Relaxed surfaces of Pd3S8 (R-3)

Miller indices refer to the conventional cell with roughly a = 8.4 Å, c = 9.9 Å. A slab's termination, or an adsorbate's site, needn't be the most stable one. Unless it was free, the lattice is the bulk crystal's, which may come from another functional.

A (10-11) slab (6 Pd and 16 S atoms), relaxed in r2SCAN with the first 11 atoms held:
22
Lattice="5.8665 0 0 -0.1556 5.8645 0 0 0 24.2657" pbc="T T F"
S 3.414 0.421 5.935
S 5.069 3.44 5.854
Pd 5.492 5.714 6.529
S 0.268 2.199 7.022
S 2.003 5.12 6.983
S 3.137 2.028 8.849
S 4.839 4.969 8.829
Pd 5.477 2.613 9.421
Pd 2.466 5.545 9.421
S 0.25 0.257 10.013
S 1.951 3.198 9.993
S 3.135 0.162 11.821
S 4.835 3.08 11.786
Pd 5.33 5.436 12.345
S 0.101 1.879 12.939
S 1.747 4.883 12.925
S 3.103 1.897 15.103
S 4.707 4.819 15.072
Pd 5.431 2.525 15.489
Pd 2.343 5.451 15.483
S 0.236 0.251 16.11
S 1.807 3.18 16.113

A (10-11) slab (6 Pd and 16 S atoms), relaxed in r2SCAN with the first 11 atoms held:
22
Lattice="5.8665 0 0 -0.1556 5.8645 0 0 0 24.2657" pbc="T T F"
S 0.243 0.298 5.685
S 1.818 3.227 5.673
Pd 5.441 2.576 6.308
Pd 2.35 5.498 6.314
S 3.106 1.945 6.686
S 4.72 4.874 6.732
S 0.105 1.955 8.813
S 1.788 4.877 8.852
Pd 5.322 5.465 9.413
S 3.145 0.188 9.975
S 4.828 3.111 10.013
S 0.265 0.275 11.732
S 1.956 3.214 11.802
Pd 5.477 2.629 12.369
Pd 2.478 5.566 12.372
S 4.841 4.96 12.913
S 3.131 2.034 12.963
S 0.271 2.211 14.759
S 2.008 5.137 14.801
Pd 5.498 5.729 15.243
S 3.424 0.433 15.848
S 5.076 3.457 15.925

A (10-11) slab with H added as an adsorbate (1 H, 12 Pd and 32 S atoms), relaxed in r2SCAN with the first 22 atoms held:
45
Lattice="5.7109 5.8645 0 -6.0221 5.8645 0 0 0 24.2657" pbc="T T F"
S 0.243 0.298 5.685
S 1.818 3.227 5.673
S 0.088 6.163 5.685
S 1.662 9.092 5.673
Pd -0.426 2.576 6.308
Pd -3.516 5.498 6.314
Pd 2.35 5.498 6.314
Pd -0.581 8.44 6.308
S -1.147 4.874 6.732
S 4.72 4.874 6.732
S -2.916 7.81 6.686
S 2.95 7.81 6.686
S 0.105 1.955 8.813
S -0.051 7.819 8.813
S -4.078 4.877 8.852
S 1.788 4.877 8.852
Pd -0.545 5.465 9.413
Pd 5.322 5.465 9.413
S -1.038 3.111 10.013
S -2.877 6.052 9.975
S 2.989 6.052 9.975
S -1.194 8.975 10.013
S 0.256 0.286 11.707
S 0.123 6.132 11.717
S 1.959 3.223 11.803
S 1.819 9.089 11.788
Pd -3.359 5.576 12.344
Pd -0.383 2.635 12.371
Pd 2.483 5.579 12.375
Pd -0.519 8.511 12.351
S -1.013 4.963 12.894
S -2.849 7.901 12.917
S -1.173 10.839 12.893
S 2.987 7.907 12.96
S 0.283 2.201 14.748
S 0.129 8.087 14.733
S -3.927 5.156 14.764
S 2.012 5.153 14.806
Pd -0.297 5.746 15.241
Pd 5.465 5.741 15.244
H -2.754 7.458 15.46
S -2.588 6.195 15.948
S 3.259 6.321 15.865
S -0.972 9.315 15.903
S -0.69 3.477 15.959

A (10-11) slab with H added as an adsorbate (1 H, 12 Pd and 32 S atoms), relaxed in r2SCAN with the first 22 atoms held:
45
Lattice="5.7109 5.8645 0 -6.0221 5.8645 0 0 0 24.2657" pbc="T T F"
S 0.243 0.298 5.685
S 1.818 3.227 5.673
S 0.088 6.163 5.685
S 1.662 9.092 5.673
Pd -0.426 2.576 6.308
Pd -3.516 5.498 6.314
Pd 2.35 5.498 6.314
Pd -0.581 8.44 6.308
S -1.147 4.874 6.732
S 4.72 4.874 6.732
S -2.916 7.81 6.686
S 2.95 7.81 6.686
S 0.105 1.955 8.813
S -0.051 7.819 8.813
S -4.078 4.877 8.852
S 1.788 4.877 8.852
Pd -0.545 5.465 9.413
Pd 5.322 5.465 9.413
S -1.038 3.111 10.013
S -2.877 6.052 9.975
S 2.989 6.052 9.975
S -1.194 8.975 10.013
S 0.257 0.29 11.705
S 0.128 6.134 11.713
S 1.968 3.219 11.81
S 1.821 9.093 11.784
Pd -0.518 8.515 12.349
Pd -0.376 2.635 12.369
Pd -3.355 5.579 12.352
Pd 2.485 5.578 12.375
S -1.01 4.962 12.886
S 4.847 4.979 12.889
S -2.842 7.903 12.936
S 2.989 7.908 12.954
S 0.299 2.211 14.74
S 0.123 8.107 14.729
S -3.946 5.117 14.781
S 2.018 5.165 14.812
Pd -0.293 5.754 15.233
Pd 5.477 5.752 15.236
S -0.684 3.489 15.943
S -2.596 6.28 15.887
S 3.265 6.345 15.859
S -0.987 9.332 15.887
H -2.637 5.469 16.968

A (10-11) slab with O2H added as an adsorbate (1 H, 2 O, 12 Pd and 32 S atoms), relaxed in r2SCAN with the first 22 atoms held:
47
Lattice="5.7109 5.8645 0 -6.0221 5.8645 0 0 0 24.2657" pbc="T T F"
S 0.243 0.298 5.685
S 1.818 3.227 5.673
S 0.088 6.163 5.685
S 1.662 9.092 5.673
Pd -0.426 2.576 6.308
Pd -3.516 5.498 6.314
Pd 2.35 5.498 6.314
Pd -0.581 8.44 6.308
S -1.147 4.874 6.732
S 4.72 4.874 6.732
S -2.916 7.81 6.686
S 2.95 7.81 6.686
S 0.105 1.955 8.813
S -0.051 7.819 8.813
S -4.078 4.877 8.852
S 1.788 4.877 8.852
Pd -0.545 5.465 9.413
Pd 5.322 5.465 9.413
S -1.038 3.111 10.013
S -2.877 6.052 9.975
S 2.989 6.052 9.975
S -1.194 8.975 10.013
S 0.261 0.291 11.732
S 0.116 6.134 11.721
S 1.946 3.225 11.788
S 1.807 9.096 11.784
Pd -0.542 8.534 12.339
Pd -0.388 2.631 12.369
Pd -3.379 5.586 12.364
Pd 2.475 5.572 12.366
S -1.01 4.961 12.905
S 4.83 4.975 12.901
S -2.883 7.92 12.942
S 2.974 7.91 12.954
S 0.279 2.195 14.768
S 2.027 5.1 14.796
S -3.85 5.157 14.761
S 0.138 7.969 14.757
Pd 5.532 5.746 15.238
Pd -0.367 5.658 15.267
S -2.586 6.264 15.863
S 3.282 6.276 15.852
S -0.792 3.413 15.952
S -0.711 9.286 16.09
O 0.531 9.518 17.173
H 1.5 7.937 17.505
O 0.725 8.309 17.962

A (10-11) slab with O2H added as an adsorbate (1 H, 2 O, 12 Pd and 32 S atoms), relaxed in r2SCAN with the first 22 atoms held:
47
Lattice="5.7109 5.8645 0 -6.0221 5.8645 0 0 0 24.2657" pbc="T T F"
S 0.243 0.298 5.685
S 1.818 3.227 5.673
S 0.088 6.163 5.685
S 1.662 9.092 5.673
Pd -0.426 2.576 6.308
Pd -3.516 5.498 6.314
Pd 2.35 5.498 6.314
Pd -0.581 8.44 6.308
S -1.147 4.874 6.732
S 4.72 4.874 6.732
S -2.916 7.81 6.686
S 2.95 7.81 6.686
S 0.105 1.955 8.813
S -0.051 7.819 8.813
S -4.078 4.877 8.852
S 1.788 4.877 8.852
Pd -0.545 5.465 9.413
Pd 5.322 5.465 9.413
S -1.038 3.111 10.013
S -2.877 6.052 9.975
S 2.989 6.052 9.975
S -1.194 8.975 10.013
S -5.737 6.136 11.721
S 0.1 6.153 11.715
S 1.975 3.232 11.788
S 1.811 9.087 11.809
Pd 2.516 5.573 12.347
Pd -0.368 2.655 12.355
Pd -3.389 5.577 12.379
Pd -0.533 8.499 12.369
S -1.024 4.982 12.902
S 3.024 7.906 12.934
S -1.163 10.824 12.894
S -2.881 7.909 12.957
S 0.263 2.239 14.745
S 0.133 8.081 14.744
S 1.93 5.125 14.819
S -3.869 5.164 14.819
Pd -0.4 5.758 15.246
Pd 5.524 5.749 15.254
S -0.823 3.476 15.918
S -2.618 6.343 15.858
S 3.248 6.279 15.911
S -0.881 9.334 15.939
O 3.325 5.435 17.342
H 1.598 4.858 17.848
O 2.1 5.652 18.1

A (10-11) slab with O2H added as an adsorbate (1 H, 2 O, 12 Pd and 32 S atoms), relaxed in r2SCAN with the first 22 atoms held:
47
Lattice="5.7109 5.8645 0 -6.0221 5.8645 0 0 0 24.2657" pbc="T T F"
S -0.798 3.44 5.854
S -2.608 6.285 5.935
S 3.258 6.285 5.935
S -0.953 9.304 5.854
Pd -0.374 5.714 6.529
Pd 5.492 5.714 6.529
S 0.268 2.199 7.022
S -3.864 5.12 6.983
S 2.003 5.12 6.983
S 0.112 8.063 7.022
S -1.028 4.969 8.829
S 4.839 4.969 8.829
S -2.885 7.892 8.849
S 2.982 7.892 8.849
Pd -0.389 2.613 9.421
Pd -3.4 5.545 9.421
Pd 2.466 5.545 9.421
Pd -0.545 8.477 9.421
S 0.25 0.257 10.013
S 1.951 3.198 9.993
S 0.094 6.121 10.013
S 1.795 9.062 9.993
S -1.029 3.103 11.758
S -2.879 6.033 11.805
S 2.968 6.056 11.795
S -1.209 8.975 11.829
Pd 5.323 5.467 12.343
Pd -0.55 5.452 12.374
S 0.137 1.914 12.885
S -4.116 4.866 12.873
S 1.741 4.896 12.889
S -0.054 7.797 13.04
S 4.703 4.867 14.853
S -2.994 7.699 14.906
S -1.132 4.763 15.002
S 2.967 7.746 15.005
Pd -0.433 2.48 15.413
Pd -3.521 5.399 15.387
Pd 2.347 5.42 15.35
Pd -0.649 8.326 15.356
S 1.841 3.114 16.011
S 0.112 6.013 16.044
S -5.825 6.054 16.009
S 1.707 9.002 16.034
O -1.008 8.866 17.282
H -2.597 8.125 17.911
O -1.661 7.883 18.022
